Relaxed structures from a DFT study of As on Ga's site near the interface of Al2O3 on As-terminated In0.5Ga0.5As(001)

They can include metastable forms and reference structures, such as a clean host or a free molecule. Learned potentials proposed many of the starting structures, and made any amorphous part.

A periodic cell (Al58As57Ga23H4In24O81, charge +2), relaxed in r2SCAN:
247
Lattice="11.849 0 0 0 11.7451 0 -0.5169 -0.4714 31.2563" pbc="T T T"
As 7.973 2.073 0.204
As 4.134 4.697 0.171
As 8.11 7.759 0.239
As 0.992 0.769 0.298
As 10.641 4.808 0.313
As 0.67 6.475 0.28
H 5.227 5.734 0.385
As 9.596 9.714 0.607
As 3.471 9.422 0.74
In 11.738 2.817 1.644
In 5.755 2.975 1.592
In 5.848 8.683 1.644
Ga 8.512 0.017 1.706
In 11.707 8.532 1.728
As 2.645 11.511 1.724
Ga 2.559 5.708 1.794
Ga 9.04 5.927 1.816
As 4.158 1.356 3.065
As 10.049 1.384 3.104
As 7.398 4.422 3.089
As 4.154 7.148 3.121
As 7.284 10.203 3.212
As 1.417 4.159 3.288
As 1.326 10.102 3.283
As 10.168 7.305 3.468
Ga 8.682 2.848 4.583
In 11.56 -0.063 4.693
Ga 2.796 2.774 4.726
In 5.726 5.719 4.67
Ga 2.865 8.631 4.661
In 5.689 11.63 4.703
In 11.71 5.667 4.788
Ga 8.68 8.752 4.757
As 1.417 1.306 6.14
As 7.326 1.392 6.085
As 1.46 7.216 6.141
As 7.29 7.24 6.132
As 4.184 4.22 6.155
As 10.02 4.238 6.151
As 4.121 10.145 6.15
As 10.054 10.178 6.194
Ga 8.677 -0.082 7.607
In 11.663 2.796 7.626
Ga 2.797 5.726 7.602
Ga 8.666 5.76 7.601
In 11.678 8.667 7.639
Ga 2.759 11.59 7.648
In 5.763 2.785 7.675
In 5.731 8.695 7.662
As 4.142 1.306 9.099
As 10.056 1.335 9.07
As 1.412 4.29 9.058
As 7.328 4.31 9.099
As 4.135 7.18 9.069
As 10.039 7.206 9.072
As 1.409 10.138 9.111
As 7.337 10.194 9.079
Ga 2.775 2.815 10.534
Ga 8.717 2.828 10.528
In 5.755 -0.129 10.621
In 11.647 -0.127 10.571
In 5.698 5.742 10.6
In 11.619 5.713 10.556
Ga 2.77 8.623 10.556
Ga 8.692 8.715 10.56
As 1.383 1.395 11.987
As 7.364 1.416 12.019
As 10.072 4.211 12.045
As 1.361 7.178 12.003
As 7.305 7.238 12.007
As 4.179 10.051 11.994
As 10.07 10.162 12.045
As 4.118 4.239 12.058
Ga 2.787 -0.151 13.303
Ga 8.655 5.718 13.408
Ga 8.754 -0.015 13.486
Ga 2.666 5.673 13.487
In -0.193 8.658 13.523
In -0.171 2.795 13.611
In 5.79 2.844 13.571
In 5.75 8.643 13.613
As 4.129 1.25 14.788
As 1.423 10.26 14.816
As 4.002 7.112 14.933
As 9.964 7.141 14.876
As 7.408 10.279 14.893
As 10.121 1.341 15.141
As 1.382 4.256 15.141
As 7.314 4.428 15.056
Ga 8.775 8.784 16.319
Ga 2.842 8.86 16.271
In 5.613 -0.2 16.374
Ga 2.771 2.526 16.411
Ga 8.694 2.933 16.465
In 11.518 5.786 16.495
In -0.098 -0.23 16.624
In 5.51 5.721 16.588
As 0.751 7.977 17.499
As 6.576 7.974 17.51
H 8.414 0.325 17.722
As 2.116 0.588 17.786
As 7.311 1.366 17.756
As 4.543 3.514 17.765
As 10.635 9.465 17.929
As 4.657 9.601 17.863
As 9.979 4.503 18.245
H 1.086 7.696 18.951
Al 2.988 3.975 19.443
O 9.589 -0.243 19.733
O 1.386 4.678 19.769
O 6.856 5.901 19.831
Al -0.181 3.753 19.879
Al 6.898 7.846 19.909
O -0.009 1.964 19.972
Al 8.614 5.71 19.96
Al 1.569 1.063 20.084
Al 7.46 1.748 20.181
O 6.918 9.618 20.188
O 4.5 0.365 20.307
O 8.758 7.485 20.388
Al 10.393 1.048 20.486
O 9.13 2.334 20.519
Al 8.313 10.67 20.507
O 3.802 5.171 20.573
Al 5.605 10.829 20.612
Al 4.497 1.982 20.738
O 2.733 2.518 20.67
O 6.098 2.808 20.699
O 7.111 0.173 20.942
Al 5.456 5.754 20.885
Al 2.106 5.846 21.064
O 5.431 7.52 21.099
O 1.149 -0.116 21.286
O 2.6 7.521 21.437
O 11.145 3.859 21.616
O 8.73 4.952 21.588
Al 9.836 8.245 21.64
O 0.361 6.382 21.65
O -0.315 8.895 21.841
O 9.118 9.869 21.868
Al 9.332 3.324 22.013
Al 4.114 8.323 22.014
O 4.707 10.041 22.008
O 10.497 0.729 22.27
O 6.231 5.133 22.416
Al 1.046 7.847 22.429
Al 0.655 10.398 22.357
O 4.417 2.646 22.494
Al 6.176 3.328 22.453
O 1.987 4.767 22.524
O 7.791 2.553 22.641
Al 2.706 3.187 22.697
Al 0.187 4.975 22.675
Al 7.921 5.893 22.902
O 9.269 7.159 22.969
O 1.92 9.392 23.054
Al 9.748 10.863 23.184
Al 11.415 1.844 23.318
O 1.241 2.417 23.291
Al 4.78 10.975 23.565
O 5.892 0.733 23.742
O 10.096 2.987 23.681
O 4.074 7.721 23.73
O 11.412 10.717 23.812
O 8.472 0.006 23.99
Al 7.48 1.465 23.993
O 3.527 0.504 24.123
O 1.16 7.331 24.163
O 6.107 3.152 24.312
O 7.083 7.039 24.253
Al 4.636 1.936 24.409
O 8.308 4.854 24.372
O 11.438 5.163 24.37
O 6.116 9.987 24.353
O 9.058 9.422 24.527
O 3.217 3.276 24.608
Al 8.818 7.702 24.606
Al 2.56 8.566 24.576
Al 5.38 7.191 24.779
Al 9.939 4.284 24.897
O 3.754 9.959 24.868
Al 7.708 10.426 24.916
O -0.019 1.384 24.995
Al 6.653 4.655 25.069
Al 1.542 2.368 25.192
O 5.074 5.489 25.256
Al -0.12 -0.301 25.379
Al 0.733 6.128 25.414
Al 3.018 -0.309 25.678
O 7.928 1.662 25.781
Al 3.559 4.613 25.775
O 9.641 6.974 25.925
O 2.416 5.889 25.971
Al 5.316 9.846 25.976
O 1.35 10.723 25.974
O 4.966 1.914 26.24
O 2.462 1.281 26.299
O 1.003 3.632 26.259
O 5.322 8.093 26.326
O 2.217 8.405 26.349
O 10.355 0.044 26.49
O 9.854 3.458 26.451
Al 9.554 1.67 26.576
O 7.118 10.249 26.567
Al 6.578 2.335 26.706
O 6.809 4.105 26.72
O 4.4 11.068 26.914
O 0.252 6.666 27.132
Al 10.381 7.678 27.329
O 11.17 9.274 27.31
O 3.57 3.827 27.412
Al 1.151 9.525 27.365
Al 3.559 2.014 27.495
Al 2.211 6.965 27.499
Al 1.129 3.6 27.986
Al 5.227 7.616 28.049
Al 10.679 10.867 27.999
O 8.543 8.424 28.213
Al 7.759 9.993 28.195
Al 9.708 3.698 28.301
Al 6.767 4.846 28.31
O 3.878 6.509 28.255
O 9.418 1.908 28.366
O 6.93 2.004 28.376
O 6.627 6.596 28.418
O 0.508 11.136 28.456
O -0.474 4.127 28.627
O 1.898 2.109 28.658
O 1.77 5.232 28.666
O 1.826 8.439 28.706
O 9.091 11.089 28.722
Al 4.802 11.204 28.655
O 8.46 4.889 28.754
O 4.733 9.127 28.849
O 4.493 1.32 28.886
Al 3.648 4.849 28.931
O 10.27 6.759 28.864
Al -0.025 5.841 28.978
O 6.602 11.128 28.991
Al 8.429 6.835 29.085
Al 8.028 0.789 29.16
O 5.453 4.091 29.203
O 3.045 11.035 29.293
Al 1.637 0.453 29.364
Al 5.715 2.348 29.648
Al 3.098 9.273 29.62
H 9.462 9.458 30.424

A periodic cell (Al58As57Ga23H4In24O81, charge +2), relaxed in r2SCAN:
247
Lattice="11.849 0 0 0 11.7451 0 -0.5169 -0.4714 31.2563" pbc="T T T"
As 7.955 2.06 0.217
As 4.134 4.687 0.186
As 1.947 1.645 0.348
As 10.627 4.796 0.327
H 5.182 5.788 0.347
As 0.65 6.457 0.293
As 8.086 7.709 0.253
As 4.582 10.586 0.388
As 9.548 9.684 0.585
In 5.773 3.001 1.594
Ga 8.473 -0.012 1.691
In 11.732 2.808 1.652
In 11.679 8.539 1.708
In 5.856 8.673 1.685
As 2.894 11.678 1.735
Ga 2.542 5.673 1.789
Ga 9.045 5.942 1.836
As 10.07 1.337 3.066
As 7.42 4.439 3.091
As 4.104 7.207 3.053
As 1.438 10.129 3.124
As 4.271 1.422 3.189
As 1.406 4.167 3.319
As 7.331 10.172 3.261
As 10.203 7.315 3.485
Ga 8.733 2.865 4.564
In 5.746 5.803 4.615
Ga 2.881 8.677 4.64
In 11.657 11.667 4.621
Ga 2.833 2.825 4.751
In 11.753 5.703 4.821
Ga 8.745 8.786 4.787
In 5.776 11.627 4.757
As 1.453 1.315 6.123
As 7.4 1.419 6.098
As 4.232 4.295 6.137
As 10.053 4.253 6.148
As 1.502 7.263 6.147
As 7.325 7.266 6.125
As 4.147 10.158 6.151
As 10.145 10.213 6.187
Ga 8.748 -0.058 7.606
In 5.801 2.826 7.65
In 11.696 2.8 7.614
Ga 2.838 5.763 7.604
Ga 8.688 5.77 7.597
Ga 2.79 11.61 7.647
In -0.127 8.694 7.659
In 5.762 8.708 7.663
As 1.445 4.306 9.04
As 4.182 1.336 9.078
As 10.102 1.356 9.086
As 7.36 4.327 9.104
As 4.171 7.203 9.083
As 10.069 7.22 9.064
As 1.452 10.162 9.126
As 7.382 10.214 9.061
Ga 2.806 2.833 10.523
Ga 8.747 2.843 10.534
In 11.649 5.722 10.546
In -0.166 -0.112 10.585
In 5.791 -0.109 10.601
In 5.729 5.754 10.608
Ga 2.806 8.643 10.567
Ga 8.722 8.727 10.554
As 1.418 1.415 11.989
As 7.39 1.427 12.02
As 10.101 4.229 12.047
As 1.386 7.188 11.999
As 7.337 7.253 12.007
As 4.219 10.074 11.992
As 10.098 10.172 12.045
As 4.143 4.251 12.057
Ga 2.817 -0.138 13.303
Ga 8.68 5.73 13.413
Ga 8.778 -0.009 13.488
Ga 2.687 5.683 13.487
In -0.17 8.662 13.523
In -0.148 2.806 13.613
In 5.81 2.85 13.571
In 5.779 8.655 13.613
As 4.149 1.259 14.796
As 1.448 10.267 14.811
As 4.027 7.123 14.929
As 9.988 7.15 14.885
As 7.434 10.285 14.898
As 10.142 1.349 15.141
As 1.402 4.265 15.144
As 7.332 4.435 15.054
Ga 8.799 8.792 16.33
Ga 2.862 8.864 16.271
In 5.633 -0.196 16.373
Ga 2.785 2.531 16.416
Ga 8.709 2.939 16.465
In 11.535 5.788 16.504
In -0.077 -0.228 16.619
In 5.527 5.726 16.589
As 0.775 7.979 17.502
As 6.594 7.978 17.515
H 8.426 0.331 17.724
As 2.129 0.59 17.794
As 7.321 1.371 17.751
As 4.549 3.521 17.773
As 10.663 9.471 17.939
As 4.676 9.606 17.863
As 9.981 4.496 18.239
H 1.119 7.706 18.953
Al 2.977 3.964 19.443
O 9.565 -0.272 19.736
O 1.37 4.66 19.764
O 6.847 5.89 19.83
Al -0.188 3.716 19.866
Al 6.89 7.83 19.918
O -0.017 1.924 19.979
Al 8.607 5.697 19.96
Al 1.564 1.024 20.1
Al 7.444 1.729 20.18
O 6.902 9.595 20.213
O 4.473 0.343 20.312
O 8.754 7.469 20.395
Al 10.377 1.016 20.488
O 9.118 2.307 20.51
Al 8.293 10.651 20.529
O 3.783 5.161 20.579
Al 5.578 10.804 20.614
Al 4.485 1.96 20.738
O 2.718 2.504 20.681
O 6.08 2.792 20.691
O 7.084 0.156 20.939
Al 5.443 5.737 20.883
Al 2.083 5.84 21.062
O 5.417 7.5 21.101
O 1.167 -0.158 21.31
O 2.583 7.506 21.47
O 11.12 3.84 21.592
O 8.716 4.935 21.586
O 0.339 6.381 21.641
Al 9.836 8.227 21.649
O -0.324 8.877 21.901
O 9.113 9.851 21.88
Al 9.313 3.3 21.996
Al 4.106 8.293 22.035
O 4.676 10.017 22.012
O 10.494 0.694 22.267
Al 6.162 3.315 22.446
O 6.219 5.116 22.41
Al 0.657 10.374 22.401
O 4.404 2.624 22.494
O 1.946 4.738 22.507
Al 1.034 7.808 22.493
O 7.77 2.527 22.625
Al 0.146 4.965 22.642
Al 2.685 3.165 22.662
Al 7.912 5.885 22.899
O 9.28 7.137 22.972
O 1.879 9.345 23.139
Al 9.744 10.83 23.211
Al 11.395 1.807 23.327
O 1.228 2.382 23.284
Al 4.755 10.945 23.572
O 10.066 2.946 23.658
O 4.078 7.695 23.748
O 5.87 0.705 23.752
O 11.419 10.747 23.852
O 8.455 -0.007 23.983
Al 7.456 1.446 23.986
O 3.507 0.479 24.114
O 7.092 7.05 24.221
O 1.201 7.207 24.203
O 6.101 3.123 24.304
O 11.402 5.123 24.331
O 6.099 9.954 24.345
Al 4.613 1.917 24.397
O 8.297 4.835 24.364
O 9.053 9.421 24.525
O 3.209 3.296 24.588
Al 8.812 7.7 24.597
Al 2.553 8.5 24.635
Al 5.402 7.179 24.777
Al 9.921 4.244 24.868
O 3.726 9.934 24.889
Al 7.686 10.416 24.914
O -0.05 1.429 25.042
Al 6.669 4.606 25.079
Al 1.527 2.42 25.156
O 5.122 5.471 25.258
Al -0.122 -0.271 25.422
Al 0.827 5.885 25.419
Al 3.002 -0.309 25.683
O 7.895 1.633 25.784
Al 3.617 4.606 25.775
O 9.59 6.965 25.936
O 2.529 5.924 25.996
Al 5.302 9.836 25.975
O 1.007 3.808 26.15
O 1.331 10.776 26.077
O 2.438 1.325 26.242
O 4.927 1.944 26.236
O 5.326 8.076 26.322
O 9.852 3.425 26.427
O 2.197 8.439 26.424
O 10.313 0.012 26.49
Al 9.52 1.64 26.574
O 7.089 10.261 26.562
Al 6.548 2.303 26.714
O 6.816 4.063 26.728
O 4.432 11.121 26.864
O 0.29 6.584 27.076
Al 10.574 7.553 27.216
O 11.168 9.224 27.307
O 3.52 3.825 27.418
Al 3.512 2.015 27.477
Al 2.209 6.966 27.518
Al 1.154 9.571 27.462
Al 1.117 3.659 27.915
Al 5.236 7.593 28.043
Al 10.564 10.788 27.986
Al 7.634 10.023 28.228
Al 9.689 3.687 28.27
Al 6.757 4.789 28.327
O 3.867 6.513 28.3
O 9.356 1.913 28.354
O 6.858 2.002 28.395
O 6.595 6.527 28.41
O 8.309 8.463 28.373
O 1.785 2.115 28.533
O 11.357 4.127 28.585
O 0.324 11.113 28.572
Al 4.723 11.209 28.631
O 1.749 5.237 28.678
O 9.001 11.096 28.715
O 8.458 4.873 28.752
O 10.263 6.779 28.798
O 1.774 8.386 28.798
O 4.699 9.124 28.788
O 4.386 1.307 28.902
Al 3.636 4.847 28.946
O 2.844 10.966 28.937
Al -0.052 5.816 29.044
Al 8.399 6.838 29.041
O 6.513 11.181 28.991
Al 7.971 0.799 29.161
O 5.412 4.062 29.205
Al 1.542 0.459 29.263
Al 3.078 9.292 29.585
Al 5.634 2.314 29.666
H 9.389 9.406 30.393

A periodic cell (Al58As57Ga23H4In24O81, charge +1, net moment 1 μB), relaxed in r2SCAN:
247
Lattice="11.849 0 0 0 11.7451 0 -0.5169 -0.4714 31.2563" pbc="T T T"
As 7.908 2.058 0.23
As 4.131 4.721 0.206
As 8.111 7.711 0.263
As 1.865 1.527 0.393
As 10.634 4.825 0.396
H 5.199 5.802 0.358
As 0.675 6.476 0.454
As 3.397 9.191 0.592
As 9.559 9.697 0.619
In 5.78 8.647 1.567
Ga 8.45 -0.004 1.723
In 11.737 2.79 1.668
In 5.731 3.024 1.676
As 2.882 11.485 1.679
In 11.683 8.593 1.804
Ga 2.609 5.695 1.906
Ga 9.031 5.953 1.886
As 10.049 1.349 3.101
As 7.414 4.449 3.132
As 4.215 1.47 3.216
As 4.184 7.164 3.199
As 1.396 10.167 3.225
As 7.206 10.181 3.203
As 1.399 4.158 3.357
As 10.169 7.335 3.521
Ga 8.716 2.87 4.593
In 11.63 -0.055 4.679
In 5.725 -0.043 4.739
In 5.758 5.748 4.733
Ga 2.865 8.677 4.669
Ga 2.85 2.844 4.794
In 11.738 5.712 4.832
Ga 8.666 8.8 4.765
As 7.387 1.412 6.128
As 1.443 1.339 6.165
As 4.205 4.288 6.241
As 10.044 4.267 6.177
As 1.482 7.267 6.181
As 7.318 7.278 6.178
As 4.142 10.185 6.163
As 10.078 10.222 6.191
Ga 8.727 -0.05 7.634
In 11.688 2.819 7.638
Ga 8.691 5.786 7.627
In 11.68 8.707 7.649
In 5.794 2.805 7.691
Ga 2.819 5.786 7.651
In 5.741 8.737 7.677
Ga 2.776 11.615 7.661
As 4.164 1.33 9.119
As 10.091 1.368 9.107
As 1.43 4.319 9.081
As 7.352 4.332 9.126
As 4.159 7.23 9.114
As 10.062 7.236 9.1
As 1.424 10.164 9.132
As 7.365 10.223 9.096
Ga 2.796 2.841 10.545
In -0.174 -0.1 10.592
In 5.778 -0.105 10.63
Ga 8.741 2.854 10.55
In 11.639 5.737 10.572
In 5.721 5.767 10.615
Ga 2.785 8.66 10.581
Ga 8.709 8.739 10.575
As 1.408 1.421 12.01
As 7.385 1.437 12.038
As 1.379 7.201 12.023
As 7.326 7.261 12.027
As 4.201 10.081 12.016
As 10.092 4.239 12.07
As 4.138 4.266 12.075
As 10.092 10.187 12.063
Ga 2.808 -0.128 13.319
Ga 8.672 5.741 13.426
Ga 8.774 0.004 13.499
Ga 2.684 5.697 13.499
In -0.177 8.677 13.535
In -0.152 2.817 13.624
In 5.807 2.865 13.578
In 5.767 8.663 13.624
As 4.15 1.268 14.801
As 1.443 10.276 14.83
As 4.019 7.134 14.948
As 9.984 7.162 14.895
As 7.43 10.294 14.906
As 7.33 4.444 15.068
As 10.141 1.359 15.155
As 1.402 4.274 15.155
Ga 8.798 8.804 16.335
Ga 2.859 8.877 16.288
In 5.633 -0.185 16.378
Ga 2.79 2.542 16.417
Ga 8.709 2.947 16.471
In 11.537 5.801 16.504
In -0.079 -0.216 16.63
In 5.525 5.733 16.594
As 0.772 7.989 17.514
As 6.595 7.986 17.513
H 8.431 0.337 17.727
As 2.135 0.601 17.791
As 7.327 1.377 17.757
As 4.57 3.517 17.765
As 10.66 9.481 17.948
As 4.685 9.618 17.877
As 9.988 4.505 18.238
H 1.108 7.708 18.965
Al 2.998 3.949 19.432
O 9.584 -0.259 19.736
O 1.394 4.654 19.741
O 6.87 5.884 19.814
Al -0.175 3.729 19.852
Al 6.911 7.832 19.906
O -0.011 1.941 19.964
Al 8.626 5.698 19.962
Al 1.571 1.046 20.088
Al 7.457 1.737 20.183
O 6.927 9.6 20.196
O 4.492 0.352 20.31
O 8.765 7.472 20.393
Al 10.391 1.03 20.489
O 9.129 2.319 20.511
Al 8.311 10.659 20.521
O 3.807 5.156 20.559
Al 5.598 10.808 20.591
Al 4.496 1.965 20.748
O 2.733 2.504 20.673
O 6.093 2.797 20.695
O 7.101 0.161 20.932
Al 5.466 5.733 20.866
Al 2.113 5.836 21.031
O 5.443 7.499 21.077
O 1.148 -0.133 21.288
O 2.616 7.513 21.404
O 11.134 3.851 21.578
O 8.733 4.946 21.591
O 0.366 6.385 21.583
Al 9.839 8.235 21.648
O -0.316 8.888 21.847
O 9.118 9.858 21.879
Al 9.327 3.311 22.001
Al 4.133 8.302 21.995
O 4.712 10.022 21.995
O 10.497 0.71 22.268
O 6.233 5.121 22.4
Al 1.063 7.836 22.393
Al 0.649 10.39 22.371
O 4.415 2.642 22.492
Al 6.175 3.321 22.45
O 1.967 4.752 22.487
O 7.786 2.535 22.63
Al 0.167 4.984 22.611
Al 2.699 3.18 22.686
Al 7.921 5.89 22.906
O 9.288 7.149 22.978
O 1.913 9.375 23.049
Al 9.737 10.836 23.213
Al 11.405 1.825 23.318
O 1.234 2.399 23.282
Al 4.78 10.957 23.556
O 5.884 0.722 23.74
O 10.086 2.972 23.659
O 4.098 7.7 23.704
O 11.412 10.72 23.829
O 8.466 0.005 24.002
Al 7.465 1.462 23.998
O 3.522 0.491 24.094
O 1.229 7.249 24.087
O 7.092 7.052 24.212
O 6.115 3.13 24.305
O 11.423 5.148 24.298
Al 4.623 1.923 24.403
O 8.308 4.84 24.371
O 6.118 9.979 24.352
Al 2.578 8.526 24.55
O 9.053 9.426 24.529
O 3.216 3.286 24.588
Al 8.808 7.704 24.61
Al 5.398 7.17 24.762
O 3.748 9.947 24.842
Al 9.946 4.267 24.878
Al 7.699 10.428 24.94
O -0.044 1.4 25.008
Al 6.679 4.608 25.092
Al 1.523 2.394 25.17
O 5.122 5.465 25.25
Al 0.824 6.004 25.315
Al -0.134 -0.287 25.399
Al 3.006 -0.313 25.653
O 7.895 1.641 25.797
Al 3.612 4.595 25.776
O 2.498 5.89 25.926
O 9.559 6.952 25.954
Al 5.302 9.829 25.971
O 1.336 10.753 26.005
O 2.449 1.299 26.241
O 4.931 1.945 26.238
O 0.978 3.715 26.188
O 5.323 8.07 26.301
O 2.219 8.42 26.309
O 9.857 3.434 26.433
O 10.327 0.021 26.495
Al 9.523 1.645 26.586
O 7.091 10.247 26.582
Al 6.547 2.305 26.737
O 6.815 4.068 26.742
O 0.301 6.656 26.903
O 4.396 11.09 26.868
Al 10.598 7.517 27.217
O 11.144 9.222 27.266
Al 1.128 9.513 27.342
O 3.509 3.833 27.424
Al 2.157 6.952 27.446
Al 3.496 2.016 27.493
Al 1.095 3.637 27.934
Al 5.218 7.587 28.029
Al 10.605 10.791 27.992
O 3.838 6.505 28.239
Al 7.664 10.004 28.247
Al 9.686 3.688 28.278
Al 6.75 4.807 28.34
O 9.36 1.915 28.36
O 6.873 2.001 28.411
O 6.591 6.545 28.416
O 8.367 8.452 28.385
O 0.409 11.089 28.506
O 1.817 2.097 28.553
O 1.762 8.396 28.649
Al 4.739 11.195 28.625
O 11.348 4.087 28.655
O 1.691 5.256 28.678
O 9.028 11.096 28.718
O 8.459 4.884 28.757
O 10.331 6.741 28.814
O 4.71 9.123 28.773
O 4.418 1.31 28.879
Al 3.611 4.864 28.95
O 6.526 11.16 29.006
Al 8.429 6.832 29.068
Al 7.981 0.795 29.185
O 5.406 4.069 29.207
O 2.971 10.978 29.18
Al 1.578 0.43 29.322
Al -0.075 5.723 29.289
Al 3.065 9.213 29.547
Al 5.638 2.322 29.678
H 9.43 9.425 30.435

A periodic cell (Al58As57Ga23H4In24O81), relaxed in r2SCAN:
247
Lattice="11.849 0 0 0 11.7451 0 -0.5169 -0.4714 31.2563" pbc="T T T"
As 7.878 2.044 0.244
As 4.143 4.72 0.218
As 8.119 7.701 0.268
As 1.891 1.367 0.423
As 10.651 4.785 0.417
H 5.223 5.789 0.355
As 0.681 6.458 0.484
As 3.314 8.9 0.479
As 9.561 9.692 0.631
In 5.718 8.629 1.524
As 3.028 11.248 1.578
Ga 8.436 -0.008 1.739
In 11.809 2.737 1.656
In 5.7 3.015 1.765
In 11.688 8.585 1.815
Ga 2.634 5.714 1.924
Ga 9.052 5.938 1.886
As 10.065 1.35 3.098
As 7.436 4.452 3.135
As 4.128 1.521 3.238
As 4.207 7.162 3.245
As 1.451 10.142 3.18
As 7.144 10.19 3.185
As 1.421 4.162 3.37
As 10.16 7.346 3.522
In 11.702 -0.041 4.634
Ga 8.736 2.875 4.595
In 5.689 0.047 4.698
Ga 2.869 8.684 4.679
Ga 8.653 8.835 4.741
Ga 2.935 2.92 4.828
In 11.748 5.724 4.814
In 5.795 5.751 4.754
As 7.4 1.416 6.128
As 1.476 1.378 6.154
As 10.059 4.285 6.18
As 1.484 7.275 6.191
As 7.341 7.306 6.187
As 4.158 10.217 6.152
As 10.106 10.254 6.154
As 4.228 4.359 6.31
Ga 2.783 -0.11 7.645
Ga 8.755 -0.031 7.615
In 11.708 2.831 7.624
Ga 8.71 5.808 7.626
In 11.68 8.73 7.628
In 5.814 2.818 7.689
Ga 2.831 5.835 7.686
In 5.748 8.77 7.661
As 4.174 1.347 9.119
As 10.107 1.39 9.107
As 1.44 4.336 9.088
As 7.368 4.35 9.13
As 4.173 7.279 9.136
As 10.077 7.26 9.104
As 1.429 10.184 9.125
As 7.388 10.243 9.088
Ga 2.808 2.859 10.541
Ga 8.755 2.873 10.548
In -0.162 -0.081 10.584
In 5.794 -0.087 10.616
In 5.732 5.788 10.607
In 11.65 5.754 10.567
Ga 2.791 8.698 10.585
Ga 8.72 8.759 10.57
As 1.419 1.438 12.012
As 7.396 1.453 12.038
As 1.388 7.221 12.024
As 7.337 7.278 12.028
As 4.213 10.112 12.021
As 4.147 4.288 12.075
As 10.103 4.26 12.075
As 10.103 10.208 12.064
Ga 2.818 -0.104 13.322
Ga 8.68 5.759 13.426
Ga 8.783 0.02 13.496
Ga 2.691 5.718 13.496
In -0.169 8.693 13.531
In -0.143 2.834 13.62
In 5.815 2.882 13.57
In 5.775 8.681 13.616
As 4.16 1.289 14.805
As 1.454 10.29 14.831
As 4.027 7.154 14.949
As 9.992 7.179 14.9
As 7.438 10.309 14.907
As 7.338 4.459 15.068
As 10.149 1.377 15.155
As 1.41 4.291 15.156
Ga 8.807 8.821 16.337
Ga 2.865 8.891 16.293
In 5.642 -0.171 16.376
Ga 2.8 2.563 16.416
Ga 8.715 2.962 16.469
In 11.543 5.814 16.505
In -0.072 -0.201 16.624
In 5.53 5.747 16.587
As 0.777 8.003 17.518
As 6.603 7.995 17.514
H 8.436 0.354 17.729
As 2.138 0.62 17.789
As 7.331 1.393 17.758
As 4.579 3.535 17.765
As 4.697 9.632 17.882
As 10.668 9.498 17.951
As 9.992 4.516 18.242
H 1.111 7.722 18.97
Al 2.999 3.941 19.431
O 9.58 -0.256 19.74
O 1.395 4.649 19.739
O 6.871 5.88 19.813
Al -0.178 3.731 19.853
Al 6.912 7.829 19.905
O -0.017 1.944 19.962
Al 8.627 5.696 19.968
Al 1.567 1.051 20.084
Al 7.451 1.739 20.185
O 6.928 9.595 20.201
O 4.484 0.348 20.318
O 8.765 7.47 20.394
Al 10.387 1.033 20.494
O 9.123 2.321 20.517
Al 8.308 10.659 20.522
O 3.806 5.15 20.56
Al 5.592 10.802 20.583
O 2.73 2.499 20.665
O 6.084 2.79 20.702
Al 4.487 1.959 20.763
O 7.095 0.159 20.925
Al 5.465 5.726 20.863
Al 2.114 5.829 21.027
O 5.441 7.494 21.07
O 1.133 -0.131 21.279
O 2.616 7.509 21.387
O 11.13 3.85 21.58
O 8.728 4.945 21.599
O 0.365 6.38 21.572
Al 9.832 8.233 21.652
O -0.321 8.886 21.832
O 9.114 9.858 21.879
Al 9.322 3.309 22.01
Al 4.131 8.298 21.988
O 4.714 10.016 21.992
O 10.489 0.714 22.273
O 6.227 5.116 22.397
Al 1.062 7.84 22.367
Al 0.639 10.391 22.364
O 4.404 2.643 22.497
Al 6.168 3.317 22.457
O 1.964 4.754 22.489
O 7.782 2.533 22.637
Al 0.164 4.984 22.61
Al 2.695 3.186 22.715
Al 7.911 5.885 22.916
O 9.282 7.147 22.981
O 1.915 9.378 23.025
Al 9.726 10.834 23.218
Al 11.399 1.827 23.324
O 1.227 2.403 23.287
Al 4.779 10.953 23.556
O 5.876 0.721 23.735
O 10.084 2.976 23.667
O 4.093 7.689 23.693
O 11.401 10.706 23.822
O 8.458 0.006 24.006
Al 7.454 1.463 24.009
O 3.517 0.484 24.094
O 1.223 7.259 24.058
O 7.081 7.051 24.203
O 6.108 3.123 24.307
O 11.417 5.15 24.295
Al 4.617 1.915 24.416
O 8.297 4.834 24.381
O 6.117 9.983 24.354
Al 2.574 8.527 24.534
O 9.045 9.424 24.527
O 3.208 3.276 24.597
Al 8.797 7.701 24.613
Al 5.387 7.154 24.758
O 3.747 9.938 24.831
Al 9.942 4.268 24.895
Al 7.696 10.428 24.95
O -0.045 1.378 24.999
Al 6.672 4.589 25.112
Al 1.513 2.372 25.184
O 5.113 5.45 25.255
Al 0.807 6.039 25.29
Al -0.147 -0.304 25.398
Al 3.003 -0.327 25.653
O 7.876 1.63 25.809
Al 3.597 4.583 25.793
O 2.469 5.867 25.907
O 9.545 6.939 25.951
Al 5.299 9.815 25.972
O 1.33 10.733 25.979
O 2.446 1.279 26.247
O 4.921 1.938 26.245
O 0.956 3.671 26.207
O 5.319 8.055 26.292
O 2.214 8.402 26.285
O 9.841 3.425 26.445
O 10.312 0.016 26.491
Al 9.503 1.637 26.603
O 7.089 10.227 26.586
Al 6.532 2.287 26.766
O 6.805 4.05 26.758
O 0.282 6.668 26.868
O 4.392 11.074 26.863
Al 10.579 7.506 27.224
O 11.124 9.216 27.246
Al 1.113 9.497 27.319
O 3.489 3.82 27.435
Al 2.129 6.933 27.437
Al 3.475 2.001 27.514
Al 1.081 3.618 27.948
Al 5.201 7.566 28.022
Al 10.597 10.781 27.99
O 3.821 6.482 28.21
Al 9.674 3.673 28.304
Al 7.662 9.98 28.253
O 9.346 1.901 28.373
O 6.859 1.975 28.433
Al 6.738 4.796 28.357
O 6.578 6.533 28.42
O 8.381 8.428 28.371
O 0.408 11.076 28.475
O 1.811 2.076 28.564
O 1.733 8.38 28.612
Al 4.726 11.164 28.63
O 11.338 4.065 28.674
O 1.666 5.253 28.674
O 9.02 11.082 28.718
O 8.448 4.873 28.768
O 10.334 6.718 28.819
O 4.698 9.103 28.755
O 4.409 1.284 28.882
Al 3.594 4.858 28.966
O 6.516 11.127 29.012
Al 8.428 6.82 29.091
Al 7.966 0.772 29.213
O 5.392 4.048 29.209
O 2.964 10.941 29.18
Al 1.57 0.399 29.341
Al -0.092 5.692 29.342
Al 3.042 9.167 29.534
Al 5.618 2.301 29.706
H 9.44 9.426 30.449
